Relaxed point defects in In2Ge2O7 (C2/m)

Each is one defect in a periodic cell, named by the atoms that it adds and removes. Nearby atoms may have rearranged, and its site needn't be the most stable one. Unless it was free, the lattice is the bulk crystal's, which may come from another functional.

One interstitial Cu atom (CuGe12In12O42, charge +1), relaxed in r2SCAN:
67
Lattice="2.1418 0 -9.6541 1.0709 -8.8242 -4.827 -10.0512 -4.4121 -0.0045" pbc="T T T"
O -5.347 -11.758 -13.442
O -2.034 -10.355 -13.426
O 0.003 -8.798 -13.09
Ge -2.328 -8.822 -12.573
O 2.589 -8.736 -12.557
O -4.103 -8.869 -12.537
Ge -5.633 -8.872 -11.686
Ge 1.08 -8.78 -11.685
O -1.736 -8.848 -10.906
O 1.742 -4.412 -10.91
O -5.951 -10.328 -10.732
O -5.849 -7.419 -10.701
O 0.787 -7.381 -10.653
O -2.539 -6 -10.68
In -4.673 -11.594 -9.672
In -7.861 -7.128 -9.672
In -4.524 -6.128 -9.657
In -1.202 -7.215 -9.591
In 2.118 -6.087 -9.63
In -1.171 -1.714 -9.572
O -6.451 -5.901 -8.668
O -6.63 -11.832 -8.633
O -3.505 -10.137 -8.577
O 0.09 -5.857 -8.608
O 0.214 -2.961 -8.578
O -3.195 -7.311 -8.52
O -0.683 -8.922 -8.422
O -7.374 -8.832 -8.412
O -4.078 -4.406 -8.394
Ge -6.781 -4.428 -7.749
Ge -0.125 -4.407 -7.625
Ge -3.629 -8.702 -7.535
Ge -0.085 -8.856 -6.76
Ge -3.415 -4.377 -6.767
O -1.661 -4.136 -6.815
Ge -6.908 -8.819 -6.712
O -5.121 -8.619 -6.649
O -2.484 -8.855 -6.183
O 0.934 -4.487 -6.202
O -6.085 -4.469 -6.143
O -7.036 -10.379 -5.882
O -7.168 -7.265 -5.88
O -0.366 -7.328 -5.894
O -3.695 -5.883 -5.897
O -0.216 -1.453 -5.94
O -3.802 -2.9 -5.844
In -2.162 -1.762 -5.066
In -2.318 -7.114 -4.853
In -5.678 -6.185 -4.865
In -5.586 -11.499 -4.833
In -8.977 -10.635 -4.818
In 1.053 -2.75 -4.791
O -0.88 -2.976 -3.858
O -4.239 -7.304 -3.802
O -0.938 -5.958 -3.777
O -7.673 -5.909 -3.74
O -5.291 -4.474 -3.589
O -8.848 -8.899 -3.457
Ge -1.085 -4.452 -2.878
Cu -3.377 -2.454 -2.886
Ge -7.907 -4.445 -2.792
O -2.842 -4.255 -2.469
Ge -4.611 -4.517 -1.954
O -9.426 -4.447 -1.922
O -6.785 -4.431 -1.391
O -4.669 -2.967 -1.046
O -1.42 -1.537 -1.023

One interstitial Cu atom (CuGe12In12O42, charge +3), loosely relaxed in r2SCAN:
67
Lattice="2.1418 0 -9.6541 1.0709 -8.8242 -4.827 -10.0512 -4.4121 -0.0045" pbc="T T T"
O -5.487 -11.724 -13.453
O -2.103 -10.301 -13.322
O 0.218 -8.843 -13.099
O -4.252 -8.775 -12.597
Ge -2.473 -8.742 -12.56
Ge -5.742 -8.705 -11.686
Ge 1.13 -8.789 -11.601
O -1.824 -8.689 -10.925
O -6.012 -10.2 -10.766
O 1.661 -4.342 -10.81
O -5.924 -7.298 -10.662
O 0.751 -7.356 -10.649
O -2.618 -5.946 -10.614
In -4.693 -11.345 -9.634
In -1.195 -7.064 -9.569
In -7.905 -7.016 -9.608
In -4.542 -6.15 -9.581
In 2.104 -6.082 -9.634
In -1.194 -1.723 -9.548
O -3.071 -10.319 -8.704
O -6.568 -11.77 -8.64
O -6.462 -5.863 -8.601
O -3.152 -7.322 -8.482
O 0.236 -5.928 -8.545
O 0.288 -2.785 -8.484
O -7.76 -8.8 -8.25
O -0.799 -8.802 -8.334
O -4.358 -4.371 -8.312
O -1.737 -4.302 -7.763
O -5.152 -9.167 -7.714
Ge -3.399 -8.883 -7.686
Ge -6.67 -4.373 -7.655
Ge 0.056 -4.369 -7.724
O -8.301 -4.649 -7.025
Ge -6.657 -8.896 -6.875
Ge -3.249 -4.429 -6.932
Ge -0.001 -8.853 -6.766
O -2.772 -8.872 -6.051
O -5.852 -4.29 -6.078
O 0.584 -4.382 -6.028
O -6.827 -7.405 -5.931
O -0.321 -7.371 -5.87
O -7.019 -10.287 -5.847
O -3.464 -5.78 -5.808
O -3.491 -3.084 -5.738
O -0.277 -1.4 -5.724
In -8.768 -7.049 -5.06
In -2.231 -1.481 -4.963
In -5.535 -6.072 -4.922
In 1.05 -6.122 -4.856
In -5.629 -11.454 -4.776
In -2.227 -7.199 -4.8
Cu -3.227 -3.918 -4.053
O -1.492 -3.349 -4.07
O -7.481 -5.847 -3.883
O -4.219 -7.293 -3.836
O -0.788 -6.099 -3.632
O -4.997 -4.292 -3.609
O -9.07 -8.576 -3.405
Ge -7.847 -4.433 -2.881
Ge -0.914 -4.531 -2.83
O -2.866 -4.578 -2.427
O -9.371 -4.611 -2.071
Ge -4.697 -4.416 -1.799
O -6.708 -4.392 -1.491
O -1.446 -1.513 -1.068
O -4.71 -2.877 -0.969

One interstitial Cu atom (CuGe12In12O42, charge +2, atomic moments summing to 0.9 μB), loosely relaxed in r2SCAN:
67
Lattice="2.1418 0 -9.6541 1.0709 -8.8242 -4.827 -10.0512 -4.4121 -0.0045" pbc="T T T"
O -2.01 -10.35 -13.453
O -5.32 -11.745 -13.345
O 0.004 -8.811 -13.135
Ge -2.296 -8.836 -12.572
O 2.607 -8.814 -12.643
O -4.077 -8.799 -12.527
Ge 1.107 -8.789 -11.767
Ge -5.608 -8.828 -11.687
O -1.7 -8.902 -10.902
O 1.554 -4.35 -10.887
O -5.952 -10.271 -10.731
O -5.876 -7.361 -10.739
O -2.534 -5.901 -10.705
O 0.863 -7.459 -10.611
In -4.678 -11.566 -9.653
In -1.23 -7.183 -9.694
In 2.131 -6.022 -9.661
In -7.839 -7.115 -9.62
In -4.505 -6.145 -9.639
In -1.154 -1.752 -9.647
O 0.082 -5.869 -8.671
O -3.292 -10.324 -8.587
O -3.174 -7.434 -8.618
O -6.403 -5.956 -8.567
O -6.536 -11.612 -8.533
O 0.194 -2.946 -8.528
O -0.666 -8.917 -8.436
O -7.352 -8.809 -8.391
O -4.071 -4.445 -8.363
Ge -6.752 -4.448 -7.713
Ge -3.506 -8.856 -7.619
Ge -0.126 -4.447 -7.649
O 1.554 -8.616 -7.209
Ge -3.378 -4.431 -6.766
O -1.632 -4.264 -6.76
Ge -6.782 -8.886 -6.72
O -4.992 -8.802 -6.716
Ge -0.228 -8.777 -6.669
O -2.315 -8.843 -6.269
O 0.951 -4.547 -6.239
O -6.179 -4.474 -6.052
O -3.718 -5.926 -5.897
O -3.856 -2.983 -5.86
O -7.007 -10.385 -5.818
O -7.06 -7.385 -5.776
O -0.358 -7.232 -5.847
O -0.19 -1.357 -5.832
In -5.639 -6.177 -4.861
In 1.051 -2.907 -4.904
In -5.56 -11.523 -4.784
In -2.296 -7.049 -4.802
In -2.464 -1.824 -4.832
In -8.931 -10.632 -4.744
Cu 0.145 -0.448 -4.124
O -8.03 -5.63 -3.945
O -0.92 -2.948 -3.914
O -4.209 -7.293 -3.772
O -0.866 -5.979 -3.685
O -8.85 -8.856 -3.437
O -5.647 -4.522 -3.386
O -2.947 -4.392 -2.951
Ge -1.148 -4.413 -2.905
Ge -7.732 -4.296 -2.778
Ge -4.44 -4.452 -2.036
O -7.114 -4.419 -1.157
O -4.648 -2.995 -1.059
O -1.316 -1.475 -0.957

One interstitial H atom (Ge4HIn4O14), relaxed in r2SCAN with the lattice free:
23
Lattice="7.0101 -0.0984 -0.0652 2.2685 4.3407 4.786 4.6696 -0.133 9.6338" pbc="T T T"
O 5.102 1.368 3.244
O 2.032 -0.053 3.481
O 7.972 2.892 3.75
In 5.972 2.587 4.687
In 9.228 1.528 4.876
O 3.986 2.722 5.582
O 7.205 1.163 5.7
O 6.244 4.193 6.065
Ge 3.622 4.145 6.624
O 8.914 3.554 6.684
Ge 6.751 0.047 6.963
Ge 7.393 4.083 7.392
Ge 10.521 -0.052 7.717
O 5.233 0.57 7.669
O 7.924 -0.123 8.25
O 6.956 2.881 8.596
O 10.161 1.375 8.764
In 4.951 2.554 9.438
In 8.177 1.471 9.636
O 6.192 1.194 10.581
O 12.14 4.139 10.847
O 8.957 2.724 11.141
H 9.325 2.056 11.926

One interstitial F atom (FGe12In12O42, charge -1), loosely relaxed in r2SCAN:
67
Lattice="2.1418 0 -9.6541 1.0709 -8.8242 -4.827 -10.0512 -4.4121 -0.0045" pbc="T T T"
O -5.492 -11.755 -13.489
O -2.223 -10.34 -13.414
O 0.029 -8.868 -13.192
Ge -2.399 -8.862 -12.467
O 2.54 -8.775 -12.34
O -3.968 -8.882 -11.664
Ge -5.738 -8.862 -11.583
Ge 0.918 -8.806 -11.639
O -1.419 -8.832 -10.973
O 1.941 -4.457 -11.004
O 0.673 -7.189 -10.933
O -5.982 -10.394 -10.711
O -5.989 -7.374 -10.653
O -2.601 -5.926 -10.699
In -4.499 -11.526 -9.669
In -1.177 -7.09 -9.664
In -4.572 -6.143 -9.69
In 2.098 -2.702 -9.68
In -1.272 -1.746 -9.672
In -7.877 -10.676 -9.65
F 1.868 -8.569 -9.17
O -3.101 -10.287 -8.668
O 0.155 -2.955 -8.677
O -3.12 -7.333 -8.636
O 0.276 -6.016 -8.58
O -6.556 -5.905 -8.63
O -6.311 -11.599 -8.396
O -7.809 -8.834 -8.281
O -0.779 -8.808 -8.322
O -4.367 -4.435 -8.323
O -5.214 -8.766 -7.684
Ge -3.455 -8.817 -7.74
O -1.761 -4.567 -7.658
Ge 0.026 -4.458 -7.747
Ge -6.839 -4.412 -7.716
Ge -6.753 -8.815 -6.853
Ge -3.323 -4.452 -6.883
Ge 0.014 -8.8 -6.746
O -2.807 -8.844 -6.113
O -6.127 -4.389 -6.097
O 0.576 -4.401 -6.068
O -0.319 -1.54 -5.954
O -7.008 -7.344 -5.898
O -3.675 -5.903 -5.916
O -3.548 -3.006 -5.883
O -7.017 -10.232 -5.845
O -0.413 -7.342 -5.819
In -5.707 -11.575 -4.873
In -2.361 -7.157 -4.815
In -8.97 -7.097 -4.811
In -5.655 -6.083 -4.839
In 0.996 -6.103 -4.811
In -2.22 -1.697 -4.815
O -4.366 -7.402 -3.808
O -1.051 -5.779 -3.846
O -7.545 -5.931 -3.704
O -0.891 -2.925 -3.716
O -8.511 -8.834 -3.576
O -5.037 -4.419 -3.644
Ge -7.953 -4.356 -2.926
Ge -1.271 -4.395 -2.768
O -2.819 -4.244 -1.978
Ge -4.62 -4.395 -1.931
O -9.349 -4.363 -1.808
O -6.815 -4.457 -1.464
O -4.851 -2.86 -1.059
O -1.456 -1.462 -1.04

One interstitial F atom (FGe12In12O42, charge +1), loosely relaxed in r2SCAN:
67
Lattice="2.1418 0 -9.6541 1.0709 -8.8242 -4.827 -10.0512 -4.4121 -0.0045" pbc="T T T"
O -5.468 -11.76 -13.492
O -2.228 -10.271 -13.413
O 0.106 -8.831 -13.199
Ge -2.411 -8.804 -12.453
Ge -5.717 -8.822 -11.563
Ge 0.709 -8.825 -11.551
O -3.927 -8.74 -11.581
O -1.283 -8.801 -11.033
O 2.01 -4.425 -11.01
O -6.003 -7.281 -10.726
O 0.85 -7.315 -10.685
O -2.608 -5.934 -10.658
O -5.915 -10.304 -10.606
In -4.537 -6.204 -9.68
In 2.122 -2.641 -9.685
In -1.255 -1.726 -9.661
In -4.515 -11.497 -9.587
In -7.848 -10.507 -9.612
In -1.167 -7.041 -9.596
F 1.393 -0.332 -8.826
O -3.057 -10.296 -8.616
O -3.129 -7.339 -8.576
O 0.266 -5.906 -8.598
O 0.186 -2.866 -8.628
O -6.537 -11.777 -8.541
O -6.426 -6.009 -8.532
O -0.711 -8.782 -8.406
O -7.767 -8.75 -8.276
O -4.471 -4.386 -8.191
Ge -3.456 -8.834 -7.697
O -1.811 -4.454 -7.707
Ge -6.399 -4.431 -7.737
Ge -0.014 -4.38 -7.733
O -5.193 -8.994 -7.599
O 1.612 -0.032 -7.394
Ge -6.751 -8.799 -6.828
Ge -0.071 -8.802 -6.769
Ge -3.304 -4.395 -6.811
O -2.724 -8.825 -6.107
O 0.543 -4.395 -6.06
O -6.14 -4.361 -6.007
O -7.07 -10.274 -5.906
O -0.43 -7.301 -5.893
O -3.652 -5.845 -5.863
O -3.56 -2.941 -5.853
O -6.959 -7.368 -5.822
O -0.257 -1.499 -5.813
In -5.688 -11.484 -4.873
In -8.953 -7.174 -4.785
In -2.339 -7.12 -4.824
In -5.651 -6.063 -4.784
In 1.007 -6.128 -4.837
In -2.217 -1.717 -4.758
O -4.322 -7.348 -3.78
O -7.639 -5.861 -3.762
O -0.975 -5.879 -3.755
O -0.893 -2.993 -3.74
O -8.447 -8.879 -3.571
O -5.113 -4.388 -3.546
Ge -7.899 -4.416 -2.776
Ge -1.215 -4.435 -2.763
O -9.432 -4.392 -1.939
Ge -4.53 -4.406 -1.883
O -2.752 -4.385 -1.929
O -6.851 -4.441 -1.334
O -1.494 -1.531 -1.163
O -4.818 -2.889 -1.005

One interstitial F atom (FGe12In12O42, atomic moments summing to 0.9 μB), loosely relaxed in r2SCAN:
67
Lattice="2.1418 0 -9.6541 1.0709 -8.8242 -4.827 -10.0512 -4.4121 -0.0045" pbc="T T T"
O -2.179 -10.248 -13.407
O -5.467 -11.677 -13.349
O 0.343 -8.849 -13.177
Ge -2.433 -8.805 -12.416
O -3.996 -8.759 -11.636
Ge -5.776 -8.791 -11.541
Ge 0.999 -8.829 -11.536
O -1.383 -8.811 -10.988
O 1.991 -4.409 -10.992
O 0.746 -7.318 -10.655
O -6.029 -7.244 -10.699
O -2.699 -5.902 -10.678
O -5.955 -10.28 -10.59
In 2.105 -2.596 -9.671
In -4.539 -11.463 -9.599
In -7.9 -10.54 -9.617
In -1.224 -7.062 -9.642
In -4.603 -6.148 -9.576
In -1.256 -1.72 -9.628
F 1.943 -0.239 -9.375
O -6.509 -11.782 -8.572
O -3.106 -10.334 -8.579
O -3.159 -7.286 -8.567
O 0.199 -5.875 -8.634
O 0.237 -2.834 -8.61
O -6.427 -6.096 -8.37
O -1.063 -8.769 -8.28
O -7.777 -8.8 -8.244
O -4.361 -4.397 -8.213
Ge -6.959 -4.465 -7.877
Ge -3.364 -8.813 -7.699
Ge 0.057 -4.365 -7.718
O -5.141 -8.919 -7.626
O -1.73 -4.294 -7.593
Ge -0.11 -8.851 -6.767
Ge -6.692 -8.827 -6.832
O -8.328 -4.435 -6.754
Ge -3.279 -4.376 -6.805
O -5.997 -4.374 -6.211
O -2.795 -8.81 -6.031
O -0.374 -7.287 -5.958
O 0.629 -4.384 -6.048
O -7.005 -10.298 -5.885
O -6.905 -7.422 -5.781
O -3.582 -5.81 -5.798
O -3.624 -2.94 -5.829
O -0.308 -1.489 -5.767
In -5.684 -11.527 -4.764
In -8.937 -7.118 -4.784
In -2.265 -7.147 -4.78
In -5.577 -6.108 -4.805
In 1.055 -6.11 -4.834
In -2.248 -1.685 -4.77
O -7.515 -5.873 -3.79
O -0.928 -3.018 -3.795
O -4.251 -7.353 -3.733
O -0.89 -5.908 -3.742
O -8.511 -8.824 -3.546
O -5.191 -4.381 -3.538
Ge -7.904 -4.433 -2.824
Ge -1.172 -4.437 -2.789
O 0.411 -0.153 -2.671
O -2.741 -4.519 -2.019
Ge -4.488 -4.417 -1.916
O -1.584 -1.624 -1.268
O -7.168 -4.418 -1.221
O -4.817 -2.952 -0.976

One interstitial Na atom (Ge12In12NaO42, charge +1), relaxed in r2SCAN:
67
Lattice="2.1418 0 -9.6541 1.0709 -8.8242 -4.827 -10.0512 -4.4121 -0.0045" pbc="T T T"
O -5.346 -11.707 -13.441
O -2.083 -10.312 -13.41
O 0.005 -8.742 -13.075
O -4.166 -8.777 -12.561
Ge -2.398 -8.761 -12.588
O 2.604 -8.725 -12.57
Ge -5.681 -8.809 -11.683
Ge 1.105 -8.735 -11.684
O -1.779 -8.784 -10.931
O 1.721 -4.357 -10.925
O -5.943 -10.264 -10.717
O -5.872 -7.353 -10.7
O -2.552 -5.95 -10.674
O 0.802 -7.36 -10.631
In -7.854 -7.071 -9.662
In -4.51 -6.093 -9.657
In -4.635 -11.525 -9.638
In -1.207 -7.179 -9.597
In 2.124 -6.035 -9.64
In -1.201 -1.665 -9.461
O -6.603 -11.742 -8.62
O -3.319 -10.207 -8.626
O -6.432 -5.871 -8.641
O 0.096 -5.831 -8.617
O 0.228 -2.919 -8.585
O -3.182 -7.32 -8.535
O -0.715 -8.939 -8.415
O -7.454 -8.78 -8.393
O -4.12 -4.374 -8.386
Ge -6.755 -4.38 -7.744
Ge -3.567 -8.776 -7.611
Ge -0.1 -4.377 -7.64
O -1.668 -4.065 -6.91
Ge -0.047 -8.783 -6.775
O -5.099 -8.708 -6.792
Ge -3.4 -4.361 -6.788
Ge -6.873 -8.789 -6.728
O -2.502 -8.886 -6.18
O 0.894 -4.436 -6.175
O -6.117 -4.404 -6.113
O -0.391 -7.253 -5.962
O -0.24 -1.418 -5.956
O -7.044 -10.332 -5.878
O -3.69 -5.854 -5.909
O -3.792 -2.9 -5.853
O -7.135 -7.27 -5.846
In -2.22 -1.711 -5.146
In -5.576 -11.482 -4.873
In -2.321 -7.098 -4.883
In -5.694 -6.107 -4.851
In -8.972 -10.605 -4.84
In 1.02 -2.702 -4.8
O -4.258 -7.286 -3.855
O -0.999 -2.942 -3.867
O -0.878 -5.992 -3.8
O -7.707 -5.842 -3.764
O -5.343 -4.419 -3.545
O -8.912 -8.827 -3.45
Ge -1.066 -4.479 -2.918
Ge -7.869 -4.372 -2.804
O -2.829 -4.477 -2.583
Na -2.82 -2.25 -2.482
Ge -4.505 -4.484 -1.979
O -9.407 -4.338 -1.955
O -6.818 -4.379 -1.362
O -4.573 -2.948 -1.048
O -1.387 -1.436 -0.978

Fe in place of one In atom (FeGe12In11O42, charge -1, atomic moments summing to 3.9 μB), loosely relaxed in r2SCAN:
66
Lattice="2.1418 0 -9.6541 1.0709 -8.8242 -4.827 -10.0512 -4.4121 -0.0045" pbc="T T T"
O -2.074 -10.309 -13.453
O -5.502 -11.699 -13.389
O 0.303 -8.848 -13.158
Ge -2.378 -8.827 -12.53
O -4.131 -8.748 -12.463
Ge -5.69 -8.834 -11.666
Ge 1.073 -8.825 -11.579
O -1.701 -8.828 -10.909
O 1.71 -4.448 -10.89
O -5.879 -10.27 -10.659
O -5.928 -7.379 -10.67
O 0.688 -7.358 -10.662
O -2.593 -5.86 -10.668
In -4.599 -6.081 -9.66
In -4.549 -11.562 -9.629
In -7.905 -7.158 -9.638
In -1.251 -7.113 -9.617
In 2.125 -6.146 -9.641
In -1.179 -1.717 -9.633
O -6.51 -11.763 -8.64
O -3.194 -10.33 -8.586
O -3.277 -7.366 -8.619
O -6.589 -5.859 -8.612
O 0.177 -5.891 -8.602
O 0.201 -2.951 -8.605
O -4.331 -4.394 -8.355
O -7.507 -8.854 -8.348
O -1.056 -8.806 -8.283
O 1.505 -8.905 -7.682
Ge -6.746 -4.362 -7.663
Ge -3.39 -8.84 -7.643
Ge -0.117 -4.421 -7.649
O -1.854 -4.434 -7.463
O -5.016 -8.985 -6.971
Ge -6.747 -8.858 -6.76
Ge -0.027 -8.812 -6.814
O -8.304 -4.398 -6.817
Ge -3.484 -4.427 -6.792
O -5.777 -4.44 -6.154
O -2.539 -8.825 -6.088
O 0.666 -4.393 -6.084
O -7.015 -7.352 -5.867
O -0.202 -7.363 -5.851
O -3.621 -5.922 -5.855
O -0.369 -1.476 -5.855
O -7.108 -10.294 -5.805
O -3.641 -2.942 -5.838
Fe 1.073 -6.1 -4.859
In -5.684 -11.496 -4.822
In -2.195 -7.12 -4.816
In -5.594 -6.163 -4.808
In 1.056 -2.708 -4.823
In -2.294 -1.704 -4.794
O -4.157 -7.346 -3.774
O -7.549 -5.94 -3.799
O -0.815 -5.945 -3.822
O -0.894 -2.894 -3.772
O -8.877 -8.813 -3.432
O -5.402 -4.437 -3.447
Ge -7.853 -4.44 -2.906
Ge -1.008 -4.446 -2.915
O -2.794 -4.496 -2.704
Ge -4.378 -4.422 -1.995
O -7.215 -4.392 -1.264
O -4.685 -2.983 -1.014
O -1.319 -1.469 -1.032

Fe in place of one In atom (FeGe12In11O42, charge +1, atomic moments summing to 3.9 μB), loosely relaxed in r2SCAN:
66
Lattice="2.1418 0 -9.6541 1.0709 -8.8242 -4.827 -10.0512 -4.4121 -0.0045" pbc="T T T"
O -5.981 -11.666 -13.464
O -1.961 -10.283 -13.503
O 0.375 -8.76 -13.177
Ge -2.37 -8.825 -12.561
O -4.123 -8.937 -12.514
Ge -5.649 -8.815 -11.663
Ge 1.032 -8.825 -11.549
O -1.677 -8.797 -10.946
O 1.696 -4.421 -10.882
O -5.916 -10.27 -10.701
O -5.884 -7.349 -10.691
O 0.694 -7.346 -10.647
O -2.587 -5.838 -10.647
In -4.593 -5.995 -9.654
In -4.552 -11.506 -9.633
In -7.867 -7.161 -9.627
In -1.274 -7.113 -9.606
In 2.125 -6.137 -9.645
In -1.056 -1.663 -9.609
O -6.597 -5.773 -8.665
O -6.491 -11.725 -8.629
O -3.211 -10.282 -8.572
O -3.407 -7.377 -8.559
O 0.174 -5.889 -8.593
O 0.266 -2.951 -8.502
O -4.374 -4.2 -8.427
O -7.429 -8.863 -8.338
O -1.028 -8.779 -8.287
Ge -6.883 -4.345 -7.664
Ge -3.477 -8.848 -7.571
Ge -0.162 -4.448 -7.633
O -1.885 -4.418 -7.426
O -5.049 -9.307 -6.765
Ge 0.015 -8.79 -6.837
Ge -3.561 -4.335 -6.833
Ge -6.774 -8.886 -6.716
O -8.338 -4.548 -6.7
O -5.789 -4.342 -6.247
O -2.521 -8.757 -6.083
O 0.662 -4.531 -6.018
O -7.027 -7.367 -5.866
O -0.128 -7.278 -5.924
O -3.663 -5.854 -5.896
O -0.42 -1.513 -5.874
O -3.67 -2.876 -5.843
O -7.226 -10.321 -5.7
In -5.39 -11.408 -5.078
In -5.59 -6.104 -4.852
Fe 1.064 -6.078 -4.874
In -2.238 -7.048 -4.812
In 1.047 -2.632 -4.804
In -2.323 -1.669 -4.789
O -0.651 -5.94 -3.918
O -4.195 -7.341 -3.815
O -7.499 -5.921 -3.808
O -0.923 -2.897 -3.774
O -5.326 -4.407 -3.48
O -8.871 -8.774 -3.434
Ge -7.825 -4.415 -2.927
Ge -0.933 -4.447 -2.929
O 0.471 -0.143 -2.866
O -2.699 -4.832 -2.803
Ge -4.256 -4.488 -2.063
O -7.166 -4.305 -1.295
O -4.444 -3.006 -1.093
O -1.273 -1.407 -0.987

Fe in place of one In atom (FeGe12In11O42, charge +3, atomic moments summing to 3.7 μB), loosely relaxed in r2SCAN:
66
Lattice="2.1418 0 -9.6541 1.0709 -8.8242 -4.827 -10.0512 -4.4121 -0.0045" pbc="T T T"
O -1.891 -10.263 -13.513
O -6.093 -11.602 -13.38
O 0.386 -8.712 -13.213
O -4.105 -9.153 -12.464
Ge -2.382 -8.865 -12.514
Ge -5.655 -8.882 -11.695
Ge 1.026 -8.814 -11.565
O -1.685 -8.789 -10.887
O 1.71 -4.434 -10.94
O -5.897 -7.388 -10.769
O -5.973 -10.315 -10.73
O 0.666 -7.345 -10.658
O -2.614 -5.816 -10.653
In -4.558 -11.487 -9.663
In 2.113 -6.159 -9.654
In -4.623 -5.987 -9.701
In -7.844 -7.211 -9.616
In -1.297 -7.068 -9.606
In -1.011 -1.663 -9.602
O -6.593 -5.757 -8.717
O -6.478 -11.707 -8.637
O -3.206 -10.238 -8.589
O -3.43 -7.361 -8.595
O 0.164 -5.907 -8.588
O 0.265 -2.986 -8.515
O -7.394 -8.903 -8.351
O -4.413 -4.179 -8.419
O -0.961 -8.706 -8.071
Ge -6.88 -4.362 -7.672
Ge -3.588 -8.818 -7.614
Ge -0.189 -4.467 -7.627
O -1.911 -4.482 -7.41
Ge -3.59 -4.348 -6.829
O -5.061 -9.28 -6.693
Ge -6.823 -8.909 -6.697
Ge 0.257 -8.763 -6.716
O -8.35 -4.591 -6.732
O -5.799 -4.348 -6.253
O -2.436 -8.674 -6.217
O 0.684 -4.512 -6.031
O -7.06 -7.361 -5.907
O 0.193 -7.158 -5.911
O -3.717 -5.878 -5.891
O -0.454 -1.49 -5.874
O -3.667 -2.908 -5.805
O -7.24 -10.325 -5.632
In -5.348 -11.401 -5.056
In -5.637 -6.124 -4.882
Fe 1.068 -6.016 -4.809
In 1.04 -2.606 -4.847
In -2.33 -1.678 -4.779
In -2.377 -6.976 -4.681
O -0.679 -5.895 -3.993
O -4.277 -7.366 -3.773
O -7.489 -5.967 -3.812
O -0.905 -2.883 -3.747
O -8.793 -8.893 -3.573
O -5.413 -4.4 -3.463
Ge -7.71 -4.42 -2.963
O -2.763 -4.894 -2.866
Ge -1.026 -4.444 -2.94
O 0.549 -0.193 -2.926
Ge -4.3 -4.475 -2.075
O -7.184 -4.273 -1.285
O -4.409 -2.975 -1.124
O -1.194 -1.322 -0.873

Fe in place of one In atom (FeGe12In11O42, charge -3, atomic moments summing to 3.9 μB), loosely relaxed in r2SCAN:
66
Lattice="2.1418 0 -9.6541 1.0709 -8.8242 -4.827 -10.0512 -4.4121 -0.0045" pbc="T T T"
O -2.147 -10.273 -13.454
O -5.523 -11.718 -13.43
O 0.38 -8.823 -13.199
Ge -2.368 -8.814 -12.473
O -3.938 -8.755 -11.695
Ge -5.695 -8.807 -11.639
Ge 1.033 -8.808 -11.56
O -1.391 -8.813 -10.993
O 1.694 -4.418 -10.93
O -5.979 -10.278 -10.691
O -6.043 -7.318 -10.724
O 0.721 -7.299 -10.685
O -2.639 -5.874 -10.695
In -4.55 -11.494 -9.669
In -4.636 -6.109 -9.685
In -1.247 -7.078 -9.635
In 2.131 -6.123 -9.647
In 2.108 -2.711 -9.647
In -1.206 -1.689 -9.626
O -6.514 -11.738 -8.637
O -3.129 -10.346 -8.603
O -3.29 -7.37 -8.64
O -6.621 -5.855 -8.601
O 0.196 -5.88 -8.596
O 0.2 -2.926 -8.604
O -7.487 -8.823 -8.381
O -4.346 -4.406 -8.39
O -1.056 -8.778 -8.289
Ge -3.354 -8.848 -7.664
Ge -6.786 -4.352 -7.664
Ge -0.128 -4.405 -7.66
O -1.875 -4.43 -7.577
O -4.996 -9.125 -7.055
Ge -6.706 -8.866 -6.8
Ge -0.024 -8.792 -6.822
O -8.322 -4.406 -6.784
Ge -3.484 -4.402 -6.835
O -5.768 -4.394 -6.182
O -2.554 -8.789 -6.082
O 0.604 -4.373 -6.078
O -7.115 -10.297 -5.859
O -6.955 -7.357 -5.909
O -0.189 -7.343 -5.858
O -3.591 -5.882 -5.851
O -3.604 -2.91 -5.885
O -0.318 -1.493 -5.842
In -5.705 -11.508 -4.859
Fe -8.961 -10.486 -4.866
In -8.949 -7.128 -4.843
In -2.177 -7.093 -4.804
In -5.576 -6.115 -4.846
In -2.244 -1.699 -4.806
O -4.217 -7.363 -3.789
O -7.527 -5.934 -3.819
O -0.773 -5.91 -3.798
O -0.867 -2.924 -3.75
O -8.539 -8.816 -3.58
O -5.43 -4.388 -3.485
Ge -7.851 -4.429 -2.934
Ge -1.136 -4.449 -2.897
O 0.432 -0.098 -2.871
O -2.885 -4.611 -2.747
Ge -4.458 -4.415 -2.001
O -7.217 -4.403 -1.29
O -1.354 -1.461 -1.068
O -4.693 -2.965 -1.018
